Relaxed structures: I41/amd Sn(110) on Fm-3m TaN(100)

5 cells of Sn(110) on 7 of TaN(100), with [1-11] along [001]; the film is strained by +5.0% and −2.3% in the plane and −0.5% along its normal. The learned potential PET-MAD placed the film on the substrate, for up to three pairs of terminations. DFT then relaxed up to 6 Å on each side of the interface, with the rest of the substrate held and the rest of the film rigid, and the same atoms of each slab alone.

The interface (42 N, 30 Sn and 42 Ta atoms), relaxed in r2SCAN+rVV10:
114
Lattice="3.1032 3.1032 0 -12.4126 9.3095 0 0 0 38.4" pbc="T T F"
N -3.381 3.003 7.115
N -0.277 3.003 7.115
N 2.826 3.003 7.115
N -6.484 6.106 7.115
N -3.381 6.106 7.115
N -9.587 9.209 7.115
N -6.484 9.209 7.115
Ta -1.831 1.448 7.476
Ta 1.273 1.448 7.476
Ta -4.934 4.551 7.476
Ta -1.831 4.551 7.476
Ta -8.037 7.654 7.476
Ta -4.934 7.654 7.476
Ta -8.037 10.757 7.476
Ta -3.341 3.025 9.401
Ta -0.238 3.025 9.401
Ta 2.865 3.025 9.401
Ta -6.444 6.128 9.401
Ta -3.341 6.128 9.401
Ta -9.547 9.231 9.401
Ta -6.444 9.231 9.401
N -1.789 1.476 9.653
N 1.314 1.476 9.653
N -4.892 4.58 9.653
N -1.789 4.58 9.653
N -7.995 7.683 9.653
N -4.892 7.683 9.653
N -7.995 10.786 9.653
N -3.404 3.011 11.656
N -0.301 3.011 11.656
N 2.802 3.011 11.656
N -6.507 6.114 11.656
N -3.404 6.114 11.656
N -9.61 9.217 11.656
N -6.507 9.217 11.656
Ta -1.844 1.462 11.867
Ta 1.259 1.462 11.867
Ta -4.947 4.565 11.867
Ta -1.844 4.565 11.867
Ta -8.05 7.668 11.867
Ta -4.947 7.668 11.867
Ta -8.05 10.771 11.867
Ta -6.262 6.345 13.847
Ta -3.221 6.273 13.847
Ta 3.033 3.055 13.881
Ta -3.15 3.209 13.857
Ta -0.264 3.254 13.876
Ta -6.271 9.228 13.88
Ta -9.538 9.453 13.878
N 1.297 1.695 14.042
N -7.966 7.822 14.038
N -1.656 1.545 14.055
N -4.768 4.718 14.108
N -1.672 4.838 14.136
N -4.649 7.842 14.09
N -7.807 10.825 14.056
N -3.204 3.134 16.149
N -0.249 3.212 16.128
N -3.351 6.243 16.059
N -6.347 6.313 16.131
N -6.412 9.159 16.073
N -9.485 9.431 16.108
N -9.346 12.327 16.094
Ta -1.617 1.474 16.279
Ta 1.339 1.628 16.253
Ta -8.064 7.723 16.279
Ta -4.764 7.84 16.304
Ta -7.744 10.811 16.281
Ta -4.876 4.647 16.382
Ta -1.783 4.811 16.355
Ta -0.104 3.206 18.259
Ta 2.848 3.245 18.319
Ta -6.325 6.183 18.34
Ta -9.398 9.317 18.34
Ta -6.27 9.406 18.302
N 1.425 1.556 18.427
Ta -3.216 3.212 18.387
Ta -3.162 6.239 18.386
N -4.798 7.737 18.445
N -7.788 7.845 18.422
N -7.926 10.961 18.428
N -1.704 1.708 18.467
N -4.759 4.724 18.635
N -1.601 4.727 18.576
Sn -7.957 6.28 21.119
Sn 2.146 3.199 21.202
Sn -2.532 3.112 21.296
Sn -3.469 6.205 21.304
Sn -9.224 9.213 21.256
Sn -0.076 2.348 22.962
Sn -5.717 5.417 23.014
Sn -6.914 8.434 23.041
Sn -8.197 11.439 23.065
Sn -1.368 5.245 23.178
Sn -3.278 4.482 25.29
Sn 1.127 4.47 25.27
Sn -8.823 7.586 25.268
Sn -4.485 7.585 25.272
Sn -10.096 10.697 25.261
Sn 0.171 0.615 27.262
Sn -1.07 3.718 27.262
Sn -6.656 6.822 27.262
Sn -2.311 6.822 27.262
Sn -7.897 9.925 27.262
Sn -2.614 2.161 29.349
Sn 1.73 2.161 29.349
Sn -3.856 5.264 29.349
Sn -9.441 8.367 29.349
Sn -5.097 8.367 29.349
Sn -0.443 2.169 31.351
Sn -6.028 5.273 31.351
Sn -1.684 5.272 31.351
Sn -7.269 8.376 31.351
Sn -8.511 11.479 31.351

The slab of Fm-3m TaN(100) alone (42 N and 42 Ta atoms), relaxed in r2SCAN+rVV10:
84
Lattice="3.1032 3.1032 0 -12.4126 9.3095 0 0 0 25.6" pbc="T T F"
N -3.381 3.003 7.038
N -0.277 3.003 7.038
N 2.826 3.003 7.038
N -6.484 6.106 7.038
N -3.381 6.106 7.038
N -9.587 9.209 7.038
N -6.484 9.209 7.038
Ta -1.831 1.448 7.399
Ta 1.273 1.448 7.399
Ta -4.934 4.551 7.399
Ta -1.831 4.551 7.399
Ta -8.037 7.654 7.399
Ta -4.934 7.654 7.399
Ta -8.037 10.757 7.399
Ta -3.341 3.025 9.325
Ta -0.238 3.025 9.325
Ta 2.865 3.025 9.325
Ta -6.444 6.128 9.325
Ta -3.341 6.128 9.325
Ta -9.547 9.231 9.325
Ta -6.444 9.231 9.325
N -1.789 1.476 9.576
N 1.314 1.476 9.576
N -4.892 4.58 9.576
N -1.789 4.58 9.576
N -7.995 7.683 9.576
N -4.892 7.683 9.576
N -7.995 10.786 9.576
N -3.404 3.011 11.579
N -0.301 3.011 11.579
N 2.802 3.011 11.579
N -6.507 6.114 11.579
N -3.404 6.114 11.579
N -9.61 9.217 11.579
N -6.507 9.217 11.579
Ta -1.844 1.462 11.791
Ta 1.259 1.462 11.791
Ta -4.947 4.565 11.791
Ta -1.844 4.565 11.791
Ta -8.05 7.668 11.791
Ta -4.947 7.668 11.791
Ta -8.05 10.771 11.791
Ta -6.225 6.272 13.75
Ta 3.06 3.134 13.768
Ta -3.141 3.155 13.76
Ta -0.008 3.174 13.754
Ta -3.117 6.265 13.755
Ta -9.312 9.376 13.751
Ta -6.233 9.353 13.76
N -1.572 1.62 14.044
N 1.509 1.586 14.029
N -1.584 4.701 14.045
N -7.788 7.809 14.045
N -4.685 4.721 14.051
N -4.674 7.813 14.058
N -7.772 10.923 14.053
N -3.233 3.127 16.038
N 0.02 3.137 16.035
N 2.938 3.103 16.039
N -6.294 6.273 16.033
N -9.333 9.39 16.023
N -3.136 6.214 16.056
N -6.307 9.334 16.056
Ta 1.439 1.494 16.25
Ta -1.605 1.655 16.255
Ta -1.609 4.599 16.264
Ta -4.746 4.718 16.264
Ta -7.879 7.79 16.266
Ta -4.712 7.789 16.271
Ta -7.819 10.973 16.264
Ta -0.011 0.051 18.175
Ta -3.168 3.187 18.178
Ta -0.101 3.195 18.18
Ta -6.246 6.252 18.181
Ta -3.178 6.286 18.189
Ta -9.332 9.327 18.179
Ta -6.225 9.355 18.188
N 1.507 1.626 18.508
N -1.61 1.59 18.552
N -4.712 4.713 18.591
N -1.627 4.74 18.577
N -7.786 7.801 18.581
N -4.708 7.812 18.612
N -7.802 10.891 18.589

The strained slab of I41/amd Sn(110) alone (30 Sn atoms), relaxed in r2SCAN+rVV10:
30
Lattice="3.1032 3.1032 0 -12.4126 9.3095 0 0 0 24" pbc="T T F"
Sn 1.09 1.094 6.932
Sn -4.498 4.2 6.931
Sn -0.15 4.189 6.935
Sn -5.734 7.297 6.933
Sn -6.979 10.399 6.933
Sn -1.128 1.946 8.824
Sn -6.713 5.054 8.823
Sn -2.369 5.053 8.819
Sn -7.954 8.152 8.821
Sn -9.196 11.26 8.82
Sn -3.581 3.043 10.953
Sn 0.763 3.037 10.956
Sn -4.822 6.141 10.956
Sn -10.408 9.247 10.954
Sn -6.065 9.245 10.955
Sn -0.186 0.501 12.99
Sn -1.427 3.604 12.99
Sn -7.013 6.708 12.99
Sn -2.668 6.708 12.99
Sn -8.254 9.811 12.99
Sn 1.373 2.047 15.076
Sn -4.213 5.15 15.076
Sn 0.132 5.15 15.076
Sn -9.798 8.253 15.076
Sn -5.454 8.253 15.076
Sn -0.8 2.055 17.079
Sn -6.385 5.159 17.079
Sn -2.041 5.159 17.079
Sn -7.626 8.262 17.079
Sn -8.868 11.365 17.079
